Relaxed structures from a DFT study of interstitial H in amorphous Ga-Zn oxide (Ga:Zn = 2:1)

They can include metastable forms and reference structures, such as a clean host or a free molecule. Learned potentials proposed many of the starting structures, and made any amorphous part.

A periodic cell (Ga48HO96Zn24, charge +1), relaxed in r2SCAN:
169
Lattice="12.7984 0 0 0 12.7984 0 0 0 12.7984" pbc="T T T"
O 7.673 9.286 0.113
O 0.437 0.435 0.171
Ga 12.55 4.702 0.159
O 10.367 1.431 0.383
O 6.604 4.196 0.44
O 5.279 11.175 0.73
Ga 9.698 12.521 0.677
Zn 12.55 7.874 0.818
O 9.004 6.583 0.916
Ga 3.443 1.438 0.995
O 9.659 4.057 0.959
Ga 4.561 7.511 1.048
O 5.324 1.435 1.086
Zn 7.191 5.907 1.233
O 7.879 12.601 1.164
O 12.32 3.127 1.256
Zn 2.997 4.59 1.272
Zn 9.023 8.523 1.37
Ga 6.497 9.967 1.394
O 12.088 5.988 1.564
Ga 10.595 2.698 1.729
O 2.4 2.784 1.705
O 10.94 8.871 1.659
Ga 5.993 3.018 1.806
O 2.776 0.01 1.916
O 7.718 2.544 2.124
Zn 10.256 5.589 2.127
O 3.852 6.166 2.061
Zn 0.902 12.582 2.051
O 5.634 8.519 2.211
O 10.652 12.02 2.19
O 1.068 7.833 2.292
Zn 4.086 11.551 2.287
Ga 11.498 10.434 2.496
O 0.515 10.705 2.505
Ga 0.808 2.748 2.614
O 7.603 10.495 2.795
Ga 7.259 12.307 2.909
O 4.781 3.758 2.96
O 3.447 9.856 3
O 6.704 5.813 3.055
Ga 1.671 9.361 3.096
O 0.068 1.142 3.193
Ga 0.484 6.259 3.164
O 10.265 2.272 3.45
O 8.655 8.062 3.448
O 5.491 12.343 3.438
O 0.605 4.369 3.451
Ga 4.918 5.72 3.571
Zn 10.976 0.469 3.662
Zn 10.576 8.112 3.651
Ga 8.437 2.36 3.789
O 9.62 5.377 3.948
Ga 4.786 8.966 3.918
O 8.273 0.476 4.049
Ga 8.046 6.378 4.145
O 10.954 9.911 4.2
O 11.88 6.926 4.263
Zn 7.732 9.467 4.534
O 4.545 7.312 4.621
H 0.131 1.355 4.703
Ga 4.155 3.22 4.66
O 1.615 6.218 4.747
O 2.363 2.937 4.845
O 1.73 9.204 4.939
O 2.872 12.466 5.042
Ga 4.689 12.79 5.015
O 7.772 3.355 5.113
O 5.875 9.861 5.084
O 5.185 1.811 5.247
Ga 10.968 5.651 5.229
Ga 1.218 4.431 5.315
O 4.55 4.917 5.277
O 10.667 12.364 5.503
O 0.192 1.454 5.708
O 7.415 6.87 5.734
Zn 8.598 12.444 5.73
Zn 2.054 10.913 5.804
Zn 2.125 1.236 5.889
O 12.138 4.441 5.898
Ga 1.492 7.672 5.868
Ga 11.231 10.554 5.854
Ga 6.816 2.393 6.276
Ga 4.307 6.476 6.301
O 8.055 10.644 6.302
O 0.117 10.836 6.441
O 10.18 6.633 6.628
Ga 11.699 0.593 6.673
O 5.197 12.293 6.708
Ga 6.103 10.684 6.835
O 7.823 0.944 6.911
O 1.861 4.589 7.121
O 2.835 7.242 7.097
Ga 8.378 6.468 7.184
O 0.2 7.544 7.205
O 10.434 9.594 7.221
O 10.56 1.863 7.304
Zn 11.508 3.512 7.4
Ga 11.254 7.923 7.507
O 2.875 1.685 7.612
Zn 4.762 1.232 7.746
O 5.814 2.929 7.678
O 5.023 9.34 7.748
O 5.444 6.385 7.761
O 2.359 10.788 7.8
O 12.68 0.009 8.088
Ga 9.115 1.148 8.221
Zn 1.481 6.236 8.167
Ga 8.77 10.694 8.156
Ga 0.59 11.093 8.222
Ga 2.106 3.201 8.252
O 8.066 5.032 8.252
O 7.929 7.935 8.327
Zn 6.061 4.676 8.471
Ga 6.038 7.961 8.505
O 6.925 11.131 8.555
O 9.75 12.232 8.588
O 0.255 2.868 8.735
Ga 3.601 9.968 8.83
O 10.788 4.359 9.03
O 10.929 7.585 9.284
O 8.456 2.343 9.393
Ga 0.175 1.151 9.472
Ga 9.023 4.084 9.5
O 5.272 0.922 9.661
Ga 9.245 8.151 9.692
O 12.742 10.555 9.844
Ga 5.881 11.947 9.85
O 0.749 5.61 9.858
O 2.593 8.785 9.949
O 9.105 9.953 9.871
O 2.775 3.362 9.957
Ga 12.323 4.2 9.999
O 1.726 0.516 10.139
Zn 6.637 2.301 10.186
O 4.379 10.945 10.196
O 6.087 4.169 10.327
O 5.619 8.137 10.281
Zn 10.858 11.763 10.298
Zn 3.477 1.567 10.366
O 11.591 0.791 10.602
Zn 12.319 7.047 10.575
O 3.811 5.977 10.849
Ga 3.867 7.771 10.89
Ga 1.137 9.641 10.972
O 8.68 7.219 11.123
O 8.818 4.382 11.326
Ga 2.569 4.656 11.268
O 6.83 11.982 11.413
Zn 8.286 10.695 11.525
O 12.492 3.274 11.558
Zn 6.937 7.865 11.674
Ga 5.341 4.903 11.804
O 11.405 5.725 11.754
O 0.214 8.323 11.816
Ga 1.771 12.638 11.852
O 7.419 1.84 11.976
Ga 9.6 5.89 12.045
O 2.053 10.839 12.026
O 9.97 11.47 12.04
O 3.389 0.724 12.11
Zn 4.026 10.573 12.133
Ga 11.999 1.592 12.235
O 3.93 3.917 12.467
O 3.847 8.579 12.555
O 1.522 5.137 12.722
O 5.854 6.607 12.737
Ga 6.554 0.42 12.795
Ga 8.22 3.267 12.78

A periodic cell (Ga48HO96Zn24, charge +1), relaxed in HSE06:
169
Lattice="12.7984 0 0 0 12.7984 0 0 0 12.7984" pbc="T T T"
O 7.664 9.283 0.122
O 0.44 0.442 0.168
Ga 12.544 4.705 0.154
O 10.381 1.415 0.382
O 6.606 4.196 0.439
O 5.256 11.13 0.747
Ga 9.705 12.516 0.683
Zn 12.557 7.877 0.821
O 8.999 6.577 0.909
Ga 3.444 1.428 0.999
O 9.648 4.044 0.954
Ga 4.559 7.498 1.05
O 5.328 1.442 1.064
Zn 7.186 5.902 1.237
O 7.884 12.602 1.167
O 12.306 3.135 1.255
Zn 2.993 4.581 1.271
Zn 9.029 8.516 1.368
Ga 6.486 9.95 1.402
O 12.092 5.985 1.564
Ga 10.583 2.688 1.715
O 2.403 2.773 1.71
O 10.943 8.877 1.659
Ga 5.996 3.016 1.802
O 2.784 0.004 1.916
Zn 0.911 12.581 2.048
O 7.706 2.534 2.13
Zn 10.256 5.579 2.112
O 3.858 6.155 2.062
O 5.621 8.506 2.216
O 10.659 12.011 2.188
O 1.068 7.831 2.301
Zn 4.085 11.54 2.3
Ga 11.51 10.432 2.492
O 0.522 10.698 2.494
Ga 0.801 2.751 2.598
O 7.581 10.491 2.799
Ga 7.252 12.301 2.906
O 4.794 3.753 2.964
O 3.443 9.848 3.026
O 6.705 5.821 3.06
Ga 1.669 9.357 3.105
O 0.077 1.147 3.188
Ga 0.477 6.257 3.166
O 10.254 2.254 3.429
O 0.631 4.371 3.439
O 8.662 8.065 3.446
O 5.49 12.353 3.439
Ga 4.922 5.719 3.57
Zn 10.99 0.467 3.658
Zn 10.582 8.13 3.657
Ga 8.433 2.34 3.783
O 9.622 5.383 3.939
Ga 4.785 8.958 3.925
O 8.264 0.461 4.049
Ga 8.055 6.381 4.138
O 10.991 9.917 4.199
O 11.868 6.914 4.252
Zn 7.716 9.454 4.538
O 4.544 7.307 4.621
H 0.147 1.34 4.697
Ga 4.162 3.225 4.659
O 1.598 6.218 4.75
O 2.376 2.949 4.859
O 1.712 9.205 4.944
Ga 4.695 0.002 5.014
O 7.786 3.334 5.11
O 5.87 9.849 5.094
O 2.885 12.468 5.059
Ga 10.965 5.645 5.222
O 5.185 1.818 5.254
Ga 1.217 4.431 5.309
O 4.551 4.92 5.272
O 10.677 12.357 5.506
O 0.204 1.429 5.698
O 7.441 6.884 5.725
Zn 8.61 12.443 5.732
Zn 2.061 10.911 5.816
Zn 2.138 1.247 5.89
O 12.131 4.427 5.877
Ga 1.492 7.67 5.866
Ga 11.249 10.549 5.857
Ga 6.827 2.387 6.274
Ga 4.305 6.473 6.297
O 8.043 10.653 6.333
O 0.125 10.859 6.45
O 10.185 6.618 6.629
Ga 11.714 0.582 6.668
O 5.209 12.301 6.698
Ga 6.097 10.691 6.842
O 7.844 0.951 6.909
O 1.84 4.581 7.122
O 2.833 7.231 7.086
Ga 8.383 6.473 7.179
O 0.196 7.539 7.194
O 10.45 9.579 7.199
O 10.578 1.851 7.302
Zn 11.513 3.507 7.394
Ga 11.253 7.917 7.5
O 2.881 1.699 7.62
Zn 4.768 1.239 7.745
O 5.838 2.924 7.68
O 5.446 6.388 7.749
O 5.03 9.35 7.765
O 2.364 10.785 7.813
O 12.674 0.007 8.096
Ga 9.128 1.161 8.217
O 8.076 5.038 8.246
Zn 1.461 6.23 8.153
Ga 8.728 10.732 8.18
Ga 0.599 11.099 8.229
Ga 2.102 3.205 8.256
O 7.92 7.923 8.328
Zn 6.075 4.679 8.466
Ga 6.034 7.956 8.502
O 6.897 11.165 8.569
O 9.733 12.243 8.607
O 0.258 2.862 8.742
Ga 3.606 9.972 8.844
O 10.796 4.351 9.027
O 10.919 7.6 9.277
O 8.469 2.355 9.384
Ga 0.176 1.149 9.471
Ga 9.032 4.093 9.491
O 5.263 0.932 9.667
Ga 9.238 8.164 9.678
O 0.724 5.615 9.847
O 12.756 10.553 9.842
O 9.063 9.957 9.865
Ga 5.863 11.962 9.874
O 2.76 3.368 9.961
Ga 12.329 4.194 9.994
O 2.602 8.79 9.959
O 1.719 0.513 10.141
Zn 6.643 2.311 10.167
O 4.378 10.944 10.21
O 6.087 4.178 10.328
O 5.612 8.125 10.276
Zn 10.848 11.783 10.309
Zn 3.463 1.567 10.366
O 11.602 0.795 10.607
Zn 12.305 7.049 10.574
O 3.807 5.974 10.85
Ga 3.867 7.764 10.89
Ga 1.137 9.64 10.974
O 8.685 7.245 11.12
O 8.82 4.409 11.312
Ga 2.581 4.65 11.277
O 6.815 11.998 11.433
Zn 8.271 10.701 11.54
O 12.47 3.281 11.558
Zn 6.933 7.862 11.672
Ga 5.342 4.907 11.801
O 11.396 5.739 11.767
O 0.212 8.325 11.812
Ga 1.767 12.637 11.851
O 7.439 1.86 11.963
Ga 9.596 5.914 12.033
O 2.044 10.841 12.024
O 9.958 11.471 12.042
O 3.365 0.74 12.113
Zn 4.011 10.552 12.143
Ga 12.004 1.595 12.235
O 3.938 3.927 12.468
O 3.84 8.554 12.557
O 1.519 5.116 12.715
O 5.853 6.602 12.736
Ga 6.586 0.456 12.794
Ga 8.218 3.296 12.753

A periodic cell (Ga48O96Zn24), relaxed in r2SCAN:
168
Lattice="12.7984 0 0 0 12.7984 0 0 0 12.7984" pbc="T T T"
Ga 6.582 0.418 0.02
O 0.476 0.408 0.089
Ga 8.274 3.234 0.076
O 7.688 9.267 0.145
Ga 12.597 4.732 0.15
O 10.398 1.462 0.427
O 6.614 4.183 0.444
O 5.311 11.145 0.74
Ga 9.728 12.56 0.817
O 9.021 6.574 0.934
Zn 12.545 7.93 0.853
Ga 3.477 1.421 0.968
O 9.74 4.044 1.01
O 5.352 1.426 1.112
Ga 4.586 7.502 1.052
O 12.4 3.123 1.217
Zn 3.044 4.605 1.184
Zn 7.207 5.889 1.234
O 7.872 12.609 1.216
Zn 9.054 8.514 1.394
Ga 6.518 9.948 1.433
O 12.098 6.013 1.548
O 2.495 2.809 1.673
O 10.947 8.924 1.706
Ga 10.698 2.683 1.798
Ga 6.019 3.013 1.824
O 2.793 12.766 1.821
Zn 0.906 12.527 1.948
O 3.876 6.146 2.045
O 7.769 2.575 2.102
Zn 10.284 5.581 2.152
O 5.652 8.496 2.228
O 1.086 7.834 2.3
Zn 4.068 11.506 2.267
O 10.703 12.115 2.287
O 0.51 10.69 2.511
Ga 0.945 2.778 2.639
Ga 11.469 10.521 2.576
O 7.601 10.501 2.833
Ga 7.203 12.306 2.94
O 0.241 1.162 3.01
O 4.808 3.749 2.974
O 3.448 9.812 2.985
O 6.708 5.812 3.055
Ga 1.662 9.364 3.112
Ga 0.477 6.274 3.153
O 0.539 4.391 3.427
O 10.31 2.291 3.513
O 8.656 8.067 3.473
O 5.429 12.289 3.45
Ga 4.923 5.689 3.571
Zn 10.583 8.142 3.668
Ga 8.475 2.343 3.786
Ga 4.782 8.941 3.926
O 9.619 5.383 3.964
O 8.116 0.525 4.1
Zn 11.546 0.902 4.152
Ga 8.045 6.377 4.152
O 11.875 6.931 4.258
O 10.967 9.913 4.265
Ga 4.074 3.2 4.635
O 4.55 7.281 4.621
Zn 7.735 9.473 4.564
O 2.263 2.934 4.717
O 1.6 6.217 4.739
O 1.74 9.199 4.951
O 2.775 12.467 4.975
Ga 4.586 12.783 4.997
O 7.734 3.353 5.07
O 5.865 9.831 5.09
O 5.111 1.792 5.186
Ga 10.958 5.676 5.244
Ga 1.159 4.438 5.291
O 4.488 4.887 5.269
Zn 1.813 1.207 5.687
O 12.71 1.397 5.723
O 7.409 6.828 5.749
O 10.587 12.339 5.675
Zn 8.594 12.453 5.718
Zn 2.026 10.923 5.813
O 12.103 4.447 5.908
Ga 1.48 7.667 5.868
Ga 11.208 10.575 5.919
Ga 6.727 2.387 6.19
Ga 4.294 6.448 6.301
O 8.023 10.646 6.323
O 0.116 10.821 6.478
O 10.181 6.658 6.643
O 5.105 12.272 6.683
Ga 6.068 10.697 6.821
Ga 11.618 0.551 6.871
O 7.709 0.943 6.875
O 1.827 4.564 7.079
O 2.823 7.219 7.09
Ga 8.389 6.447 7.194
O 0.185 7.526 7.199
O 10.409 9.607 7.286
O 2.771 1.653 7.412
O 10.462 1.867 7.398
Zn 11.488 3.462 7.384
Ga 11.255 7.945 7.542
O 5.713 2.948 7.581
Zn 4.654 1.242 7.695
O 5.037 9.316 7.744
O 5.436 6.364 7.758
O 2.396 10.793 7.783
Zn 1.475 6.206 8.147
Ga 8.95 1.2 8.19
Ga 2.067 3.137 8.168
Ga 8.708 10.696 8.189
O 8.072 5.012 8.262
O 7.942 7.91 8.327
Ga 0.615 11.023 8.258
O 12.528 12.677 8.285
Zn 6.065 4.634 8.44
Ga 6.055 7.938 8.489
O 6.867 11.173 8.538
O 0.234 2.833 8.718
O 9.57 12.3 8.672
Ga 3.619 9.955 8.818
O 10.779 4.346 9.039
O 10.931 7.586 9.314
O 8.381 2.365 9.421
Ga 0.167 1.141 9.524
Ga 9.015 4.082 9.541
O 5.247 0.96 9.616
Ga 9.243 8.153 9.707
O 0.77 5.6 9.849
O 0.101 10.315 9.811
Ga 5.848 11.987 9.84
O 2.783 3.377 9.857
O 2.683 8.732 9.94
O 8.977 9.936 9.902
Ga 12.326 4.196 9.983
O 1.754 0.532 10.116
O 4.378 10.947 10.19
Zn 6.607 2.297 10.263
O 6.119 4.174 10.312
O 5.684 8.122 10.277
Zn 3.488 1.632 10.376
Zn 10.476 12.201 10.402
Zn 12.341 7.064 10.591
O 11.557 0.965 10.665
O 3.853 5.958 10.826
Ga 3.945 7.747 10.884
Ga 1.248 9.56 10.995
O 8.708 7.193 11.133
Ga 2.562 4.665 11.191
O 8.848 4.351 11.38
O 6.799 12.01 11.408
O 12.61 3.313 11.545
Zn 8.232 10.692 11.575
O 11.426 5.718 11.741
Zn 6.977 7.845 11.688
Ga 5.359 4.889 11.787
Ga 1.833 12.607 11.812
O 0.313 8.259 11.864
O 7.446 1.841 12.014
O 2.116 10.815 12.038
O 3.443 0.725 12.072
Ga 9.629 5.87 12.067
Zn 4.08 10.558 12.129
O 9.863 11.573 12.093
Ga 12.07 1.681 12.325
O 3.936 3.877 12.379
O 3.894 8.563 12.547
O 1.571 5.17 12.688
O 5.872 6.591 12.733

A periodic cell (Ga48O96Zn24), relaxed in HSE06:
168
Lattice="12.7984 0 0 0 12.7984 0 0 0 12.7984" pbc="T T T"
Ga 6.604 0.447 0.018
O 0.476 0.421 0.096
Ga 8.27 3.259 0.052
Ga 12.586 4.734 0.143
O 7.681 9.267 0.15
O 10.402 1.446 0.419
O 6.618 4.184 0.444
O 5.288 11.108 0.753
Ga 9.725 12.546 0.799
O 9.016 6.568 0.923
Zn 12.552 7.925 0.855
Ga 3.479 1.41 0.975
O 9.727 4.028 1.004
O 5.355 1.434 1.094
Ga 4.587 7.493 1.053
O 12.381 3.125 1.216
Zn 3.042 4.603 1.188
Zn 7.203 5.887 1.238
O 7.869 12.606 1.213
Zn 9.059 8.508 1.389
Ga 6.508 9.937 1.435
O 12.102 6.003 1.548
O 2.507 2.803 1.678
O 10.949 8.916 1.704
Ga 10.679 2.666 1.781
Ga 6.022 3.013 1.821
O 2.793 12.758 1.818
O 3.884 6.142 2.046
Zn 0.904 12.533 1.96
O 7.761 2.568 2.105
Zn 10.282 5.571 2.134
O 5.64 8.49 2.23
O 10.703 12.084 2.24
O 1.087 7.83 2.307
Zn 4.066 11.499 2.277
O 0.516 10.682 2.499
Ga 0.937 2.788 2.6
Ga 11.479 10.514 2.562
O 7.579 10.499 2.834
Ga 7.198 12.302 2.934
O 0.26 1.179 3.025
O 4.821 3.749 2.978
O 3.443 9.809 3.01
O 6.711 5.823 3.059
Ga 1.659 9.361 3.117
Ga 0.474 6.272 3.155
O 0.585 4.394 3.41
O 5.428 12.302 3.449
O 10.303 2.289 3.499
O 8.662 8.07 3.474
Ga 4.93 5.692 3.571
Zn 10.591 8.158 3.674
Ga 8.469 2.325 3.779
Ga 4.781 8.936 3.929
O 9.622 5.389 3.952
O 8.116 0.51 4.094
Ga 8.055 6.38 4.146
Zn 11.59 1.005 4.205
O 11.864 6.916 4.245
O 11.001 9.921 4.257
Ga 4.085 3.208 4.636
O 4.552 7.28 4.621
Zn 7.721 9.467 4.564
O 1.585 6.219 4.745
O 2.284 2.946 4.754
O 1.721 9.202 4.954
O 2.783 12.474 4.994
Ga 4.589 12.793 4.994
O 7.75 3.334 5.067
O 5.86 9.823 5.098
O 5.115 1.8 5.189
Ga 10.959 5.664 5.234
Ga 1.166 4.439 5.287
O 4.492 4.894 5.263
Zn 1.835 1.222 5.705
O 7.431 6.827 5.744
O 10.591 12.325 5.7
Zn 8.607 12.453 5.716
O 12.725 1.391 5.775
Zn 2.029 10.924 5.822
O 12.1 4.423 5.877
Ga 1.483 7.668 5.867
Ga 11.223 10.567 5.917
Ga 6.736 2.382 6.185
Ga 4.295 6.449 6.296
O 8.009 10.654 6.348
O 0.121 10.846 6.488
O 10.19 6.633 6.643
O 5.115 12.281 6.671
Ga 6.06 10.705 6.825
Ga 11.62 0.52 6.893
O 7.727 0.952 6.868
O 1.807 4.561 7.087
O 2.824 7.212 7.08
Ga 8.398 6.444 7.19
O 0.184 7.522 7.189
O 10.423 9.58 7.254
O 2.779 1.663 7.442
O 10.477 1.853 7.401
Zn 11.504 3.447 7.374
Ga 11.255 7.933 7.531
O 5.732 2.947 7.576
Zn 4.664 1.251 7.694
O 5.437 6.367 7.749
O 5.047 9.326 7.76
O 2.4 10.787 7.794
Zn 1.458 6.207 8.137
Ga 8.957 1.211 8.184
Ga 2.066 3.146 8.179
Ga 8.663 10.733 8.202
O 8.082 5.016 8.261
O 7.936 7.895 8.325
Ga 0.622 11.015 8.264
O 12.522 12.66 8.312
Zn 6.079 4.637 8.435
Ga 6.054 7.934 8.486
O 6.84 11.208 8.547
O 0.239 2.825 8.728
O 9.555 12.31 8.678
Ga 3.623 9.956 8.829
O 10.788 4.332 9.032
O 10.92 7.595 9.303
O 8.389 2.373 9.413
Ga 0.172 1.136 9.527
Ga 9.028 4.085 9.531
O 5.238 0.97 9.623
Ga 9.238 8.166 9.687
O 0.744 5.606 9.838
O 0.11 10.287 9.802
O 2.765 3.377 9.873
O 2.693 8.736 9.95
O 8.94 9.939 9.883
Ga 5.828 12.002 9.86
Ga 12.332 4.19 9.977
O 1.746 0.521 10.128
Zn 6.612 2.309 10.249
O 4.375 10.945 10.2
O 6.113 4.181 10.312
O 5.68 8.11 10.272
Zn 3.469 1.62 10.372
Zn 10.481 12.208 10.396
Zn 12.327 7.066 10.588
O 11.568 0.96 10.667
O 3.85 5.956 10.83
Ga 3.947 7.74 10.883
Ga 1.247 9.553 10.998
O 8.714 7.223 11.129
Ga 2.579 4.657 11.207
O 8.847 4.375 11.365
O 6.78 12.023 11.423
O 12.573 3.32 11.548
Zn 8.214 10.695 11.575
Zn 6.975 7.845 11.685
Ga 5.363 4.896 11.785
O 11.415 5.734 11.755
Ga 1.828 12.606 11.826
O 0.31 8.257 11.862
O 7.459 1.858 12.005
O 2.104 10.815 12.035
O 3.421 0.738 12.08
Ga 9.622 5.894 12.05
Zn 4.065 10.539 12.136
O 9.844 11.574 12.072
Ga 12.066 1.678 12.321
O 3.947 3.892 12.387
O 3.89 8.541 12.547
O 1.565 5.143 12.684
O 5.874 6.589 12.732

A periodic cell (Ga48HO96Zn24, charge +1), relaxed in r2SCAN:
169
Lattice="12.7984 0 0 0 12.7984 0 0 0 12.7984" pbc="T T T"
O 0.486 0.455 0.039
Ga 8.22 3.31 0.007
Ga 6.637 0.436 0.06
Ga 12.54 4.742 0.12
O 7.683 9.288 0.165
O 10.395 1.431 0.393
O 6.581 4.212 0.451
O 5.311 11.159 0.774
Ga 9.769 12.534 0.841
O 9.696 4.093 0.926
O 9 6.599 0.929
Zn 12.523 7.943 0.862
Ga 3.512 1.423 0.968
O 5.381 1.446 1.113
Ga 4.562 7.527 1.066
O 12.327 3.145 1.189
Zn 3.033 4.635 1.156
Zn 7.175 5.931 1.239
O 7.923 12.616 1.265
Zn 9.048 8.536 1.404
O 12.075 6.017 1.538
Ga 6.517 9.957 1.459
O 2.514 2.827 1.611
Ga 10.599 2.72 1.709
O 10.944 8.958 1.715
Zn 0.961 12.477 1.807
Ga 6.031 3.035 1.855
O 2.839 12.786 1.851
O 3.87 6.146 2.043
O 7.775 2.608 2.133
Zn 10.256 5.607 2.137
O 5.654 8.492 2.241
O 1.066 7.838 2.306
Zn 4.093 11.508 2.322
Ga 0.902 2.825 2.447
O 10.793 12.175 2.36
O 0.537 10.701 2.506
Ga 11.503 10.513 2.617
O 7.591 10.499 2.875
O 0.455 1.147 2.988
O 4.803 3.73 3.013
O 3.45 9.797 2.975
Ga 7.218 12.306 2.989
O 6.694 5.799 3.065
Ga 0.479 6.262 3.148
Ga 1.671 9.356 3.124
O 10.313 2.276 3.422
O 0.638 4.379 3.378
O 8.66 8.065 3.46
O 5.44 12.313 3.498
Ga 4.904 5.673 3.578
Zn 10.582 8.127 3.671
Zn 11.471 0.743 3.828
Ga 8.493 2.342 3.8
O 9.6 5.359 3.944
Ga 4.771 8.931 3.939
Ga 8.04 6.379 4.141
O 8.135 0.528 4.15
O 11.86 6.89 4.246
O 11.028 9.875 4.285
O 4.528 7.268 4.62
Zn 7.699 9.421 4.604
Ga 4.106 3.179 4.697
O 1.587 6.198 4.748
Zn 1.529 1.042 4.767
O 2.305 2.877 4.822
O 1.755 9.186 4.965
O 2.775 12.402 4.974
Ga 4.58 12.79 5.044
O 7.817 3.35 5.123
O 5.832 9.821 5.12
Ga 10.948 5.625 5.223
O 5.15 1.781 5.263
Ga 1.189 4.398 5.268
O 4.493 4.883 5.294
O 12.543 1.211 5.417
O 7.427 6.93 5.723
O 10.471 12.192 5.792
Zn 8.527 12.431 5.786
O 12.121 4.394 5.861
Ga 1.464 7.649 5.873
Zn 1.984 10.895 5.878
Ga 11.158 10.487 5.978
Ga 6.812 2.4 6.246
Ga 4.286 6.453 6.306
O 7.979 10.607 6.374
O 10.168 6.58 6.642
O 0.078 10.648 6.558
Ga 11.577 0.525 6.743
O 5.093 12.251 6.727
Ga 6.059 10.671 6.864
O 7.726 0.933 6.986
O 1.87 4.53 7.069
O 2.812 7.212 7.1
Ga 8.355 6.485 7.187
O 0.174 7.461 7.208
O 10.352 9.493 7.307
O 10.505 1.837 7.422
Zn 11.454 3.47 7.355
Ga 11.238 7.857 7.539
O 2.903 1.587 7.632
O 5.749 2.964 7.605
Zn 4.903 1.189 7.744
O 5.442 6.392 7.754
O 4.984 9.345 7.79
O 2.355 10.895 7.869
H 2.445 0.798 7.965
O 12.722 0.009 8.072
Zn 1.485 6.178 8.143
Ga 2.05 3.155 8.204
O 8.046 5.035 8.236
Ga 8.709 10.695 8.225
Ga 9.038 1.131 8.284
Ga 0.551 11.069 8.285
O 7.911 7.932 8.356
Zn 6.051 4.668 8.457
Ga 6.017 7.963 8.526
O 6.871 11.156 8.6
O 0.228 2.858 8.696
O 9.667 12.232 8.722
Ga 3.595 10.027 8.875
O 10.773 4.374 8.993
O 10.928 7.557 9.326
O 8.419 2.378 9.419
Ga 0.116 1.154 9.471
Ga 9.011 4.109 9.495
O 5.303 0.963 9.683
Ga 9.245 8.16 9.708
O 2.797 3.433 9.853
O 0.779 5.591 9.863
O 9.067 9.952 9.943
O 12.736 10.597 9.931
Ga 5.885 11.976 9.924
O 1.761 0.631 10.048
Ga 12.297 4.214 9.965
O 2.584 8.836 9.976
Zn 6.654 2.325 10.268
O 6.084 4.185 10.318
O 5.619 8.176 10.304
O 4.371 10.991 10.252
Zn 3.573 1.755 10.429
Zn 10.783 11.791 10.403
O 11.547 0.812 10.602
Zn 12.342 7.065 10.6
O 3.802 6.034 10.807
Ga 3.866 7.822 10.906
Ga 1.142 9.669 11.027
O 8.673 7.235 11.141
Ga 2.523 4.736 11.166
O 8.803 4.409 11.324
O 12.505 3.287 11.511
O 6.861 12.007 11.469
Zn 8.308 10.709 11.622
O 11.395 5.727 11.717
Zn 6.942 7.898 11.692
Ga 1.839 12.686 11.726
Ga 5.331 4.942 11.777
O 0.233 8.332 11.852
O 7.466 1.856 12.018
O 2.072 10.896 12.035
O 3.446 0.761 12.059
Ga 9.594 5.905 12.053
Ga 12.001 1.624 12.221
Zn 4.04 10.594 12.191
O 9.989 11.47 12.184
O 3.905 3.931 12.337
O 3.833 8.599 12.585
O 1.515 5.165 12.674
O 5.843 6.625 12.73
